Relaxed point defects in CdIn2O4 (Fd-3m)

Each is one defect in a periodic cell, named by the atoms that it adds and removes. Nearby atoms may have rearranged, and its site needn't be the most stable one. Unless it was free, the lattice is the bulk crystal's, which may come from another functional.

One O vacancy (Cd12In24O47, charge +2), relaxed in r2SCAN:
83
Lattice="-9.2006 -4.6003 4.6003 -4.6003 4.6003 9.2006 -4.6003 9.2006 -4.6003" pbc="T T T"
In -4.609 6.868 -2.294
O -6.786 7.004 -2.188
O -11.368 4.457 -0.132
O -4.7 7.029 -0.132
O -6.771 9.075 -0.111
In -2.328 2.321 0
In -9.2 4.604 0.014
In -6.872 6.899 -0.017
O -4.481 2.166 0.146
O -7.035 4.739 0.133
O -9.093 6.798 0.178
Cd -12.987 5.427 0.817
Cd -8.043 1.142 1.144
Cd -8.053 10.352 1.13
O -4.485 0.11 2.188
O -11.638 2.173 2.167
O -2.41 2.168 2.186
O -9.096 4.777 2.201
O -6.912 6.781 2.173
In -2.326 -0.009 2.316
In -4.592 2.287 2.32
In -6.867 4.585 2.291
In -8.996 6.915 2.316
O -9.324 -0.113 2.424
O -6.782 2.419 2.416
O -13.936 4.458 2.436
O -4.706 4.458 2.43
O -9.396 9.015 2.401
Cd -5.759 -1.152 3.45
Cd -10.366 3.443 3.438
Cd -5.682 8.065 3.478
O -9.393 7.007 4.41
O -11.404 9.016 4.409
O -9.339 -2.155 4.463
O -11.38 -0.113 4.48
O -4.745 2.415 4.5
O -6.784 4.504 4.463
In -9.206 0.013 4.597
In -6.923 2.329 4.57
In -13.79 4.605 4.604
In -4.596 4.597 4.606
In -9.205 9.206 4.599
O -9.089 2.182 4.715
O -11.602 4.779 4.707
O -13.625 6.799 4.71
O -7.048 9.292 4.703
O -9.097 11.381 4.707
O -7.015 0.109 4.773
In -11.487 6.916 4.808
Cd -12.66 1.143 5.761
Cd -8.047 5.742 5.757
Cd -12.675 10.352 5.751
O -9.031 0.109 6.788
O -7.046 2.282 6.758
O -13.671 4.739 6.769
O -4.465 4.738 6.8
O -9.1 9.292 6.756
In -6.895 0.201 6.908
In -9.234 2.329 6.881
In -11.514 4.586 6.936
O -11.631 6.782 6.891
In -13.821 6.898 6.931
In -6.902 9.197 6.901
O -11.388 2.419 7.022
O -9.341 4.504 7.02
O -15.992 7.004 7.019
O -6.79 7.024 7.015
O -13.915 9.074 7.033
Cd -10.354 -1.151 8.044
Cd -5.761 3.488 8.043
Cd -10.326 8.065 8.122
O -9.304 2.415 9.058
O -11.374 4.458 9.097
O -13.935 7.029 9.103
In -11.484 2.287 9.213
In -9.198 4.597 9.207
In -16.098 6.868 9.196
O -11.615 0.11 9.318
O -13.658 2.166 9.323
O -7.004 4.738 9.339
O -11.617 2.169 11.394
In -11.489 -0.008 11.478
In -13.803 2.321 11.474

One O vacancy (Cd12In24O47, charge +1, atomic moments summing to 0.6 μB), relaxed in r2SCAN:
83
Lattice="-9.2006 -4.6003 4.6003 -4.6003 4.6003 9.2006 -4.6003 9.2006 -4.6003" pbc="T T T"
In -4.605 6.888 -2.298
O -6.783 7.014 -2.185
O -11.376 4.48 -0.117
O -4.713 7.024 -0.127
O -6.777 9.075 -0.118
In -2.312 2.307 0.001
In -9.202 4.601 0.005
In -6.888 6.897 -0.011
O -4.481 2.174 0.13
O -7.031 4.728 0.127
O -9.093 6.788 0.15
Cd -8.05 1.143 1.145
Cd -12.747 5.659 1.057
Cd -8.053 10.351 1.137
O -4.484 0.114 2.182
O -11.631 2.174 2.173
O -2.419 2.173 2.181
O -9.093 4.75 2.19
O -6.983 6.779 2.177
In -2.314 -0.004 2.305
In -4.599 2.292 2.306
In -6.886 4.589 2.296
In -9.105 6.905 2.306
O -9.323 -0.12 2.425
O -6.785 2.417 2.417
O -13.921 4.48 2.428
O -4.717 4.467 2.424
O -9.365 9.041 2.409
Cd -5.757 -1.151 3.445
Cd -10.36 3.443 3.444
Cd -5.72 8.055 3.461
O -9.362 7.012 4.442
O -11.396 9.042 4.44
O -9.321 -2.17 4.482
O -11.378 -0.121 4.48
O -4.735 2.417 4.487
O -6.783 4.49 4.472
In -9.204 0.004 4.599
In -6.912 2.314 4.583
In -13.798 4.6 4.602
In -4.6 4.599 4.601
In -9.201 9.204 4.603
O -9.084 2.178 4.719
O -11.614 4.75 4.711
O -13.654 6.788 4.711
In -11.498 6.905 4.699
O -7.036 9.307 4.713
O -9.09 11.378 4.715
O -7.017 0.11 4.751
Cd -12.658 1.143 5.754
Cd -8.047 5.744 5.756
Cd -12.668 10.352 5.751
O -9.053 0.111 6.786
O -7.032 2.218 6.771
O -13.677 4.728 6.773
O -4.475 4.728 6.787
O -11.627 6.78 6.82
O -9.091 9.307 6.768
In -6.901 0.096 6.904
In -9.22 2.315 6.89
In -11.508 4.589 6.918
In -13.815 6.897 6.915
In -6.902 9.197 6.902
O -11.386 2.417 7.02
O -9.332 4.491 7.02
O -15.99 7.013 7.022
O -6.783 7.021 7.021
O -13.922 9.074 7.027
Cd -10.358 -1.152 8.046
Cd -5.755 3.47 8.048
Cd -10.343 8.056 8.083
O -9.316 2.417 9.067
O -11.379 4.468 9.086
O -13.931 7.024 9.09
In -11.497 2.293 9.205
In -9.201 4.599 9.203
In -16.102 6.888 9.2
O -11.621 0.115 9.32
O -13.673 2.173 9.323
O -7.016 4.728 9.329
O -11.622 2.173 11.385
In -11.498 -0.004 11.49
In -13.802 2.307 11.49

One Cd vacancy (Cd11In24O48, charge -2), relaxed in r2SCAN:
83
Lattice="-9.2006 -4.6003 4.6003 -4.6003 4.6003 9.2006 -4.6003 9.2006 -4.6003" pbc="T T T"
In -4.601 6.938 -2.304
In -6.876 9.198 -2.298
O -6.806 6.997 -2.169
O -11.327 4.427 -0.181
O -4.736 6.992 -0.09
O -6.806 9.069 -0.096
In -2.264 2.295 0.006
In -9.236 4.599 -0.002
In -6.905 6.896 0.004
O -4.476 2.182 0.115
O -7.035 4.707 0.122
O -9.063 6.777 0.119
Cd -8.057 10.354 1.149
Cd -8.047 1.148 1.15
O -4.485 0.106 2.189
O -11.621 2.164 2.179
O -2.45 2.184 2.189
O -9.06 4.708 2.186
O -7.037 6.775 2.191
In -4.603 2.288 2.298
In -6.907 4.601 2.297
In -9.24 6.895 2.296
In -11.504 9.17 2.297
O -9.327 -0.101 2.395
O -6.774 2.42 2.421
O -4.729 4.477 2.425
O -9.302 9.1 2.426
O -13.982 4.429 2.476
O -11.332 7.075 2.469
Cd -10.382 3.468 3.418
Cd -5.764 8.059 3.448
Cd -5.773 -1.185 3.482
O -9.373 -2.126 4.427
O -11.406 -0.101 4.474
O -4.73 2.424 4.474
O -6.777 4.474 4.479
O -9.296 7.028 4.504
O -11.374 9.099 4.498
In -9.2 -0.031 4.601
In -6.909 2.3 4.607
In -13.801 4.6 4.566
In -4.592 4.6 4.6
In -11.504 6.894 4.56
In -9.201 9.204 4.6
O -7.016 0.146 4.711
O -9.092 2.179 4.709
O -11.613 4.707 4.741
O -13.681 6.777 4.738
O -7.018 9.341 4.715
O -9.086 11.364 4.716
Cd -12.651 10.354 5.743
Cd -12.65 1.148 5.755
Cd -8.05 5.746 5.751
O -9.09 0.147 6.785
O -7.012 2.18 6.788
O -13.678 4.706 6.767
O -4.485 4.712 6.753
O -11.607 6.775 6.762
O -9.085 9.342 6.783
In -9.194 2.301 6.892
In -11.504 4.601 6.894
In -13.796 6.895 6.895
In -16.098 9.198 6.925
In -6.904 9.204 6.896
O -11.38 2.42 7.027
O -9.322 4.474 7.023
O -15.969 6.997 6.994
O -6.802 7.029 6.999
O -13.896 9.069 6.993
Cd -10.319 -1.184 8.027
Cd -10.353 8.06 8.037
Cd -5.724 3.469 8.078
O -9.327 2.424 9.07
O -11.376 4.477 9.072
O -13.89 6.992 9.064
In -11.502 2.289 9.198
In -9.201 4.599 9.208
In -16.105 6.937 9.199
O -11.611 0.106 9.316
O -13.686 2.182 9.326
O -7.048 4.712 9.315
O -11.612 2.184 11.35
In -13.795 2.294 11.537

One Cd vacancy (Cd11In24O48, charge -1, atomic moments summing to 0.8 μB), loosely relaxed in r2SCAN:
83
Lattice="-9.2006 -4.6003 4.6003 -4.6003 4.6003 9.2006 -4.6003 9.2006 -4.6003" pbc="T T T"
In -4.599 6.915 -2.305
In -6.901 9.2 -2.298
O -6.794 7.005 -2.175
O -11.324 4.431 -0.183
O -4.723 7.003 -0.103
O -6.795 9.077 -0.102
In -2.285 2.292 0.005
In -9.21 4.603 0.001
In -6.896 6.9 0.001
O -4.479 2.18 0.118
O -7.023 4.715 0.121
O -9.058 6.779 0.116
Cd -8.059 10.356 1.149
Cd -8.044 1.149 1.154
O -4.49 0.108 2.189
O -11.622 2.164 2.179
O -2.446 2.18 2.186
O -9.06 4.711 2.182
O -7.029 6.778 2.184
In -4.606 2.292 2.299
In -6.9 4.601 2.3
In -9.22 6.892 2.292
O -9.324 -0.11 2.403
O -6.777 2.422 2.421
O -4.724 4.478 2.42
O -9.313 9.087 2.419
O -13.989 4.426 2.482
O -11.341 7.063 2.46
Cd -10.375 3.467 3.425
Cd -5.775 -1.18 3.477
Cd -5.759 8.054 3.451
O -9.375 -2.128 4.425
O -11.396 -0.11 4.477
O -4.727 2.423 4.475
O -6.776 4.478 4.478
O -9.308 7.021 4.491
O -11.382 9.087 4.488
In -9.199 -0.012 4.601
In -6.907 2.305 4.605
In -13.8 4.602 4.592
In -4.593 4.599 4.595
In -11.508 6.891 4.58
In -9.204 9.196 4.597
O -7.019 0.144 4.712
O -9.09 2.183 4.71
O -11.619 4.71 4.74
O -13.685 6.778 4.742
O -7.022 9.33 4.718
O -9.085 11.362 4.718
Cd -8.051 5.744 5.749
Cd -12.652 10.356 5.74
Cd -12.645 1.147 5.757
O -9.088 0.143 6.781
O -7.013 2.183 6.787
O -13.68 4.715 6.778
O -4.481 4.713 6.755
O -11.616 6.778 6.771
O -9.083 9.33 6.778
In -6.908 -0.012 6.892
In -9.195 2.305 6.893
In -11.501 4.601 6.9
In -13.799 6.9 6.904
In -6.901 9.198 6.899
O -11.38 2.422 7.024
O -9.322 4.478 7.024
O -15.976 7.007 7.008
O -6.796 7.023 7.005
O -13.904 9.077 7.006
Cd -10.323 -1.18 8.025
Cd -10.35 8.053 8.042
Cd -5.728 3.469 8.072
O -9.325 2.423 9.072
O -11.38 4.479 9.076
O -13.905 7.005 9.077
In -11.501 2.292 9.194
In -9.205 4.599 9.207
In -16.107 6.915 9.202
O -11.611 0.109 9.31
O -13.683 2.18 9.322
O -7.045 4.712 9.32
O -11.614 2.181 11.353
In -11.5 0.001 11.501
In -13.796 2.293 11.515

One In vacancy (Cd12In23O48, charge -3), relaxed in r2SCAN:
83
Lattice="-9.2006 -4.6003 4.6003 -4.6003 4.6003 9.2006 -4.6003 9.2006 -4.6003" pbc="T T T"
In -4.615 6.84 -2.366
In -6.891 9.202 -2.294
O -6.81 7.038 -2.171
O -11.36 4.482 -0.139
O -4.738 7.048 -0.122
O -6.777 9.086 -0.125
In -2.294 2.302 0.001
In -9.205 4.6 0.005
In -6.897 6.9 -0.002
O -4.481 2.165 0.139
O -7.019 4.714 0.123
O -9.058 6.751 0.118
Cd -8.129 1.15 1.139
Cd -12.635 5.701 1.163
Cd -8.049 10.348 1.172
O -9.378 9.026 2.126
O -4.486 0.117 2.199
O -11.598 2.202 2.199
O -2.413 2.192 2.192
O -9.06 4.717 2.16
O -6.987 6.761 2.167
In -4.6 2.299 2.3
In -6.907 4.596 2.291
O -9.31 -0.144 2.449
O -6.786 2.406 2.406
O -13.938 4.483 2.436
O -4.711 4.482 2.399
O -11.399 6.997 2.398
In -9.182 6.96 2.361
In -11.44 9.217 2.358
Cd -10.363 3.499 3.435
Cd -5.771 8.052 3.449
Cd -5.738 -1.151 3.529
O -9.364 6.762 4.433
O -11.67 9.027 4.419
O -9.311 -2.206 4.485
O -11.349 -0.143 4.489
O -4.716 2.433 4.46
O -6.754 4.47 4.468
In -9.199 -0.001 4.599
In -6.903 2.297 4.597
In -13.791 4.599 4.59
In -4.582 4.599 4.583
In -11.435 6.96 4.615
O -7.048 0.142 4.71
O -9.087 2.205 4.712
O -11.637 4.717 4.738
O -13.68 6.751 4.738
O -6.726 9.373 4.778
O -9.033 11.637 4.763
Cd -12.659 1.15 5.669
Cd -8.057 5.758 5.741
Cd -12.626 10.348 5.748
O -9.089 0.142 6.749
O -7.035 2.22 6.764
O -13.676 4.714 6.776
O -4.467 4.729 6.754
O -11.629 6.762 6.809
In -6.958 9.184 6.84
In -9.202 2.298 6.896
In -11.508 4.597 6.892
In -13.799 6.9 6.897
In -16.092 9.202 6.908
O -11.393 2.407 7.014
O -9.331 4.47 7.044
O -15.967 7.038 6.987
O -6.763 6.98 7.035
O -13.923 9.086 7.02
O -9.019 9.374 7.071
Cd -10.348 8.052 8.026
Cd -10.27 -1.152 8.059
Cd -5.74 3.441 8.058
O -9.339 2.433 9.082
O -11.399 4.481 9.087
O -13.917 7.049 9.058
In -11.5 2.3 9.2
In -9.216 4.599 9.216
In -16.162 6.84 9.182
O -11.599 0.117 9.312
O -13.66 2.165 9.316
O -7.044 4.73 9.33
O -11.605 2.192 11.386
In -13.796 2.301 11.502

One In vacancy (Cd12In23O48, charge -2, atomic moments summing to 0.9 μB), relaxed in r2SCAN:
83
Lattice="-9.2006 -4.6003 4.6003 -4.6003 4.6003 9.2006 -4.6003 9.2006 -4.6003" pbc="T T T"
In -4.619 6.845 -2.351
In -6.891 9.204 -2.298
O -6.805 7.035 -2.171
O -11.374 4.473 -0.131
O -4.731 7.04 -0.126
O -6.769 9.085 -0.127
In -2.293 2.302 0.005
In -9.212 4.6 0.012
In -6.898 6.9 -0.001
O -4.478 2.167 0.134
O -7.029 4.715 0.123
O -9.066 6.761 0.122
Cd -8.106 1.147 1.143
Cd -12.63 5.725 1.167
Cd -8.039 10.358 1.154
O -4.482 0.116 2.194
O -11.613 2.19 2.183
O -2.412 2.188 2.191
O -9.069 4.727 2.174
O -6.993 6.766 2.168
O -9.364 9.043 2.16
In -4.598 2.298 2.298
In -6.906 4.598 2.293
In -9.179 6.954 2.348
In -11.45 9.22 2.348
O -9.315 -0.14 2.441
O -6.784 2.411 2.407
O -13.929 4.473 2.422
O -4.715 4.48 2.403
O -11.384 7.01 2.413
Cd -10.367 3.475 3.43
Cd -5.754 8.042 3.439
Cd -5.743 -1.149 3.507
O -9.348 6.812 4.45
O -11.636 9.043 4.433
O -9.31 -2.199 4.487
O -11.357 -0.138 4.483
O -4.718 2.432 4.462
O -6.76 4.474 4.471
In -9.199 -0.001 4.599
In -6.904 2.299 4.594
In -13.785 4.6 4.585
In -4.585 4.6 4.585
In -11.45 6.955 4.618
O -7.04 0.138 4.715
O -9.087 2.199 4.711
O -11.623 4.727 4.729
O -13.675 6.76 4.731
O -9.049 11.587 4.747
O -6.759 9.357 4.765
Cd -12.656 1.148 5.691
Cd -8.045 5.752 5.754
Cd -12.643 10.357 5.758
O -9.082 0.137 6.757
O -7.035 2.213 6.763
O -13.674 4.715 6.769
O -4.471 4.726 6.76
O -11.629 6.765 6.804
In -9.206 2.297 6.894
In -11.504 4.597 6.892
In -13.8 6.899 6.898
In -16.095 9.202 6.907
In -6.948 9.18 6.851
O -11.392 2.411 7.015
O -9.327 4.472 7.038
O -15.969 7.034 6.993
O -6.763 6.987 7.036
O -13.925 9.084 7.029
O -9.033 9.357 7.037
Cd -5.753 3.449 8.044
Cd -10.358 8.042 8.043
Cd -10.29 -1.149 8.055
O -9.335 2.432 9.079
O -11.394 4.481 9.083
O -13.921 7.039 9.065
In -11.5 2.299 9.2
In -9.212 4.6 9.213
In -16.148 6.845 9.179
O -11.604 0.117 9.316
O -13.664 2.167 9.319
O -7.038 4.727 9.327
O -11.607 2.187 11.385
In -13.793 2.3 11.505

One interstitial O atom (Cd12In24O49, charge -2), loosely relaxed in r2SCAN:
85
Lattice="-9.2006 -4.6003 4.6003 -4.6003 4.6003 9.2006 -4.6003 9.2006 -4.6003" pbc="T T T"
In -6.882 9.157 -2.357
In -2.321 4.618 -2.27
In -4.563 6.918 -2.287
O -6.76 7.004 -2.186
O -6.784 9.096 -0.191
O -11.35 4.571 -0.12
In -9.18 4.662 -0.063
O -4.688 7.07 -0.145
In -2.32 2.236 -0.025
O -7.013 4.671 -0.006
In -6.864 6.904 -0.001
O -4.505 2.135 0.099
O -9.044 6.814 0.127
Cd -8.153 1.116 1.123
Cd -12.587 5.833 1.197
Cd -8.098 10.309 1.215
O -4.486 0.038 2.139
O -2.428 2.127 2.144
O -9.063 4.7 2.133
O -6.774 6.473 2.069
In -6.875 4.428 2.181
O -11.583 2.218 2.26
In -4.606 2.2 2.3
In -9.034 6.854 2.349
O -9.332 -0.166 2.444
O -6.803 2.305 2.404
O -4.682 4.353 2.38
O -13.896 4.538 2.411
O -11.25 7.159 2.398
O -8.023 8.613 2.626
O -9.814 10.373 2.597
Cd -5.941 8.083 3.365
Cd -5.782 -1.158 3.476
Cd -10.36 3.531 3.464
O -4.76 2.399 4.437
O -6.826 4.45 4.403
In -9.077 9.333 4.389
O -9.34 -2.216 4.474
O -11.421 -0.172 4.497
O -9.322 7.037 4.519
O -11.363 9.107 4.518
In -9.228 -0.042 4.599
O -9.178 2.127 4.636
In -6.951 2.292 4.612
In -4.657 4.586 4.554
In -13.83 4.664 4.575
In -11.467 6.97 4.594
O -7.06 0.113 4.747
O -11.65 4.792 4.707
O -13.673 6.843 4.683
O -8.972 11.536 4.842
O -6.863 9.454 4.86
Cd -12.742 1.114 5.725
Cd -8.068 5.699 5.731
Cd -12.66 10.401 5.706
O -7.37 2.403 6.695
O -4.528 4.719 6.737
O -9.071 9.342 6.696
O -9.158 0.116 6.774
In -9.408 2.319 6.813
O -13.744 4.777 6.751
O -11.677 6.816 6.766
In -11.6 4.652 6.901
In -13.838 6.962 6.869
In -6.979 0.157 6.955
O -11.527 2.451 6.992
O -9.455 4.526 6.986
O -6.829 7.002 7.017
O -15.974 7.09 7.042
O -13.962 9.151 6.968
Cd -5.737 3.259 7.949
Cd -10.292 8.039 7.943
Cd -10.429 -1.162 8.04
O -9.427 2.397 9.037
O -11.432 4.482 9.072
O -13.888 7.094 9.059
In -11.598 2.317 9.187
In -9.226 4.558 9.152
O -11.678 0.136 9.296
O -13.767 2.184 9.281
O -7.039 4.649 9.264
In -16.051 6.982 9.259
O -11.674 2.199 11.371
In -11.553 0.021 11.492
In -13.865 2.275 11.469

One interstitial O atom (Cd12In24O49, charge -1, atomic moments summing to 0.9 μB), loosely relaxed in r2SCAN:
85
Lattice="-9.2006 -4.6003 4.6003 -4.6003 4.6003 9.2006 -4.6003 9.2006 -4.6003" pbc="T T T"
In -2.318 4.613 -2.273
In -4.578 6.912 -2.28
O -6.77 7.006 -2.183
O -6.772 9.092 -0.191
O -11.362 4.545 -0.126
In -9.188 4.641 -0.053
O -4.709 7.058 -0.129
In -2.313 2.249 -0.026
O -7.019 4.7 0.043
In -6.887 6.912 0.001
O -4.497 2.145 0.095
O -9.068 6.804 0.124
Cd -8.124 1.127 1.125
Cd -8.02 10.402 1.102
Cd -12.614 5.804 1.172
O -4.484 0.067 2.144
O -2.43 2.14 2.146
O -9.078 4.687 2.142
O -6.878 6.575 2.12
In -2.285 -0.034 2.243
O -11.6 2.205 2.235
In -6.89 4.484 2.221
In -4.61 2.238 2.281
In -9.116 6.832 2.325
O -9.334 -0.147 2.433
O -6.8 2.341 2.405
O -4.71 4.402 2.378
O -13.899 4.519 2.41
O -11.292 7.125 2.403
O -8.177 8.688 2.543
O -9.737 10.228 2.535
Cd -5.921 8.101 3.38
Cd -5.778 -1.152 3.453
Cd -10.365 3.496 3.465
O -4.754 2.427 4.426
O -6.824 4.457 4.427
O -9.335 -2.203 4.467
O -11.411 -0.159 4.491
O -9.327 7.05 4.495
O -11.364 9.102 4.495
In -9.12 9.293 4.481
In -9.227 -0.027 4.591
In -6.935 2.29 4.602
In -13.817 4.648 4.577
In -4.651 4.607 4.555
In -11.483 6.953 4.604
O -7.054 0.112 4.739
O -9.142 2.147 4.67
O -11.64 4.777 4.71
O -13.678 6.83 4.69
O -6.924 9.414 4.827
O -9.012 11.488 4.82
Cd -12.709 1.128 5.727
Cd -8.07 5.725 5.732
Cd -12.66 10.393 5.714
O -7.256 2.318 6.732
O -4.519 4.715 6.742
O -9.08 9.335 6.731
O -9.159 0.121 6.77
In -9.345 2.32 6.84
O -13.737 4.763 6.757
O -11.662 6.808 6.773
In -7.002 0.091 6.933
In -11.577 4.639 6.901
In -13.827 6.948 6.876
O -11.483 2.448 6.994
O -9.415 4.509 6.987
O -6.819 7.01 7.012
O -15.972 7.083 7.037
O -13.949 9.134 6.979
Cd -10.422 -1.16 8.04
Cd -5.719 3.292 7.972
Cd -10.319 8.047 7.988
O -9.4 2.403 9.043
O -11.416 4.485 9.069
O -13.904 7.072 9.061
In -11.577 2.317 9.182
In -9.218 4.569 9.16
In -16.071 6.962 9.242
O -11.672 0.136 9.297
O -13.755 2.194 9.281
O -7.029 4.662 9.267
O -11.667 2.197 11.364
In -11.539 0.023 11.487
In -13.853 2.285 11.469

One interstitial Cd atom (Cd13In24O48, charge +2), loosely relaxed in r2SCAN:
85
Lattice="-9.2006 -4.6003 4.6003 -4.6003 4.6003 9.2006 -4.6003 9.2006 -4.6003" pbc="T T T"
In -4.603 6.931 -2.291
O -6.786 7.068 -2.186
O -11.388 4.559 -0.117
O -4.732 7.078 -0.119
O -6.842 9.106 -0.078
In -2.338 2.313 -0.02
In -9.223 4.676 0.004
In -6.886 6.899 -0.03
O -4.523 2.169 0.095
O -7.048 4.775 0.125
O -9.095 6.927 0.128
Cd -8.074 1.164 1.15
Cd -12.68 5.79 1.162
Cd -7.11 9.619 2.122
O -11.624 2.185 2.204
O -2.48 2.184 2.156
In -4.663 2.383 2.221
O -9.1 4.774 2.178
O -7.052 6.923 2.174
In -2.299 0.029 2.251
O -4.519 0.136 2.285
In -6.923 4.668 2.301
In -9.256 6.898 2.337
O -9.33 -0.151 2.402
O -6.838 2.487 2.387
O -13.946 4.517 2.438
O -4.758 4.548 2.412
O -11.412 7.066 2.438
O -9.306 9.106 2.38
Cd -5.936 -1.33 3.292
Cd -10.369 3.487 3.458
Cd -5.62 7.882 3.601
O -4.83 2.445 4.394
O -9.348 -2.167 4.48
O -11.401 -0.12 4.458
O -6.811 4.547 4.466
O -9.345 7.079 4.491
O -11.393 9.118 4.477
In -9.221 0 4.579
In -7.003 2.382 4.563
In -13.783 4.641 4.589
In -4.609 4.551 4.613
In -11.518 6.931 4.62
In -9.245 9.244 4.643
O -7.028 9.355 4.613
O -6.942 0.136 4.704
O -9.129 2.169 4.7
O -11.631 4.751 4.749
O -9.072 11.406 4.738
Cd -4.452 0.399 4.77
O -13.688 6.804 4.756
Cd -12.653 1.161 5.713
Cd -12.664 10.393 5.748
Cd -8.112 5.761 5.768
O -7.068 2.183 6.745
O -9.122 0.127 6.751
O -4.518 4.674 6.788
O -13.806 4.754 6.802
O -11.618 6.788 6.8
O -9.077 9.351 6.792
In -6.974 0.027 6.923
In -9.243 2.313 6.885
In -11.537 4.612 6.924
In -13.746 6.994 6.942
In -6.903 9.209 6.884
O -11.425 2.442 7.008
O -9.363 4.481 7.025
O -6.817 7.04 6.999
O -13.942 9.158 7.039
O -15.917 7.056 7.109
Cd -10.374 -1.185 8.033
Cd -5.793 3.417 8.048
Cd -10.365 8.089 8.057
O -9.342 2.433 9.075
O -11.419 4.45 9.097
O -13.91 7.096 9.116
In -11.501 2.246 9.165
In -9.242 4.6 9.205
O -11.635 0.074 9.306
O -7.071 4.728 9.304
In -16.084 6.996 9.279
O -13.643 2.087 9.38
O -11.717 2.088 11.308
In -11.545 -0.044 11.481
In -13.861 2.245 11.523

One interstitial In atom (Cd12In25O48, charge +3), loosely relaxed in r2SCAN:
85
Lattice="-9.2006 -4.6003 4.6003 -4.6003 4.6003 9.2006 -4.6003 9.2006 -4.6003" pbc="T T T"
In -4.625 6.899 -2.393
O -6.787 7.039 -2.314
O -11.377 4.454 -0.159
O -4.715 6.988 -0.221
O -6.723 8.996 -0.198
In -6.888 6.829 -0.137
In -2.393 2.409 0.029
In -9.196 4.582 -0.037
O -4.561 2.242 0.133
O -7.029 4.71 0.092
O -9.07 6.765 0.082
Cd -8.081 1.167 1.15
Cd -12.652 5.755 1.1
Cd -7.061 9.335 1.857
O -11.658 2.17 2.114
O -9.076 4.704 2.139
O -7.02 6.91 2.129
O -4.562 0.156 2.197
O -2.486 2.233 2.206
In -9.23 6.859 2.236
In -2.383 0.054 2.323
In -4.644 2.317 2.315
O -13.967 4.459 2.288
In -6.907 4.634 2.265
O -9.348 -0.123 2.409
O -6.81 2.451 2.4
O -4.748 4.507 2.413
O -11.37 7.023 2.37
O -9.279 9.21 2.363
Cd -10.363 3.433 3.404
Cd -5.779 -1.12 3.488
Cd -5.593 7.881 3.637
O -11.407 -0.063 4.436
O -6.799 4.523 4.445
O -9.327 7.002 4.394
O -11.389 9.05 4.427
O -9.087 11.354 4.438
O -9.387 -2.173 4.507
In -6.998 2.339 4.529
In -13.752 4.558 4.463
In -9.248 0.025 4.595
O -4.785 2.434 4.554
In -4.612 4.61 4.552
In -11.505 6.864 4.559
In -9.232 9.134 4.602
O -7.032 9.303 4.599
O -7.077 0.159 4.73
O -11.627 4.688 4.697
O -13.684 6.738 4.678
O -9.116 2.214 4.757
Cd -12.676 1.178 5.724
Cd -8.091 5.749 5.75
Cd -12.68 10.325 5.694
In -4.5 2.156 6.596
O -13.831 4.693 6.726
O -11.624 6.736 6.732
O -9.088 9.334 6.711
O -9.113 0.175 6.79
O -6.792 2.188 6.778
O -4.501 4.446 6.806
In -13.773 6.897 6.836
In -6.983 -0.041 6.876
In -9.238 2.327 6.912
In -11.549 4.568 6.876
In -6.91 9.19 6.858
O -9.349 4.478 7.031
O -16.143 6.94 6.967
O -6.79 7.009 7.02
O -13.935 9.034 6.976
O -11.432 2.416 7.054
Cd -10.376 8.048 7.994
Cd -10.376 -1.151 8.06
Cd -6.005 3.647 8.363
O -13.932 7 8.993
O -9.312 2.468 9.07
O -11.478 4.462 9.054
In -11.473 2.287 9.24
In -9.333 4.675 9.22
In -16.063 6.9 9.204
O -11.637 0.115 9.35
O -7.204 4.885 9.405
O -13.632 2.093 9.468
O -11.66 2.163 11.434
In -11.472 0.028 11.494
In -13.818 2.278 11.585

O in place of one Cd atom (Cd11In24O49, charge +2), loosely relaxed in r2SCAN:
84
Lattice="-9.2006 -4.6003 4.6003 -4.6003 4.6003 9.2006 -4.6003 9.2006 -4.6003" pbc="T T T"
In -4.585 6.779 -2.34
O -6.71 7.08 -2.238
O -4.676 7.091 -0.22
O -6.7 9.099 -0.192
O -11.357 4.441 -0.138
In -2.296 2.313 0.009
In -9.215 4.611 0.001
In -6.864 6.903 -0.049
O -4.461 2.172 0.142
O -7.021 4.754 0.099
O -9.048 6.815 0.121
Cd -8.039 10.375 1.104
Cd -8.045 1.134 1.155
O -12.79 5.653 1.525
O -6.91 6.807 2.133
O -4.526 0.123 2.19
O -11.648 2.166 2.177
O -2.41 2.17 2.207
O -9.078 4.766 2.183
O -12.041 6.423 2.228
In -2.4 0.023 2.287
In -4.607 2.311 2.302
In -6.867 4.605 2.271
O -13.619 4.806 2.301
In -9.026 6.906 2.267
O -9.324 -0.122 2.42
O -6.787 2.439 2.402
O -4.702 4.49 2.407
O -9.375 9.019 2.359
Cd -10.35 3.445 3.424
Cd -5.802 -1.158 3.464
Cd -5.695 8.045 3.508
O -6.781 4.513 4.442
O -9.382 6.983 4.376
O -11.39 8.995 4.388
O -9.36 -2.141 4.476
O -11.4 -0.101 4.463
O -4.737 2.425 4.474
In -9.21 0.006 4.603
In -6.922 2.343 4.571
In -4.59 4.608 4.595
In -9.192 9.172 4.561
O -7.02 0.143 4.747
O -9.088 2.183 4.715
In -13.768 4.614 4.694
O -11.603 4.723 4.733
O -13.646 6.777 4.741
In -11.491 6.879 4.736
O -7.041 9.312 4.702
O -9.11 11.344 4.708
Cd -12.642 1.168 5.74
Cd -8.042 5.741 5.744
Cd -12.648 10.341 5.726
O -9.1 9.241 6.734
O -9.041 0.125 6.794
O -7.021 2.285 6.763
O -13.657 4.725 6.82
O -4.475 4.717 6.761
O -11.613 6.767 6.847
In -6.896 0.179 6.883
In -9.211 2.33 6.884
In -11.489 4.584 6.947
In -13.803 6.909 6.944
In -16.105 9.2 6.915
In -6.89 9.168 6.885
O -11.377 2.413 7.027
O -9.32 4.502 7.019
O -15.979 6.991 7.01
O -6.788 7.006 7.013
O -13.892 9.086 7.015
Cd -10.332 -1.144 8.061
Cd -5.723 3.519 8.07
Cd -10.335 8.029 8.109
O -9.292 2.42 9.067
O -11.366 4.463 9.101
O -13.916 7.018 9.099
In -11.478 2.283 9.217
In -9.202 4.6 9.201
In -16.105 6.903 9.195
O -11.608 0.109 9.335
O -13.656 2.173 9.347
O -7.02 4.728 9.352
O -11.608 2.174 11.378
In -13.784 2.284 11.528
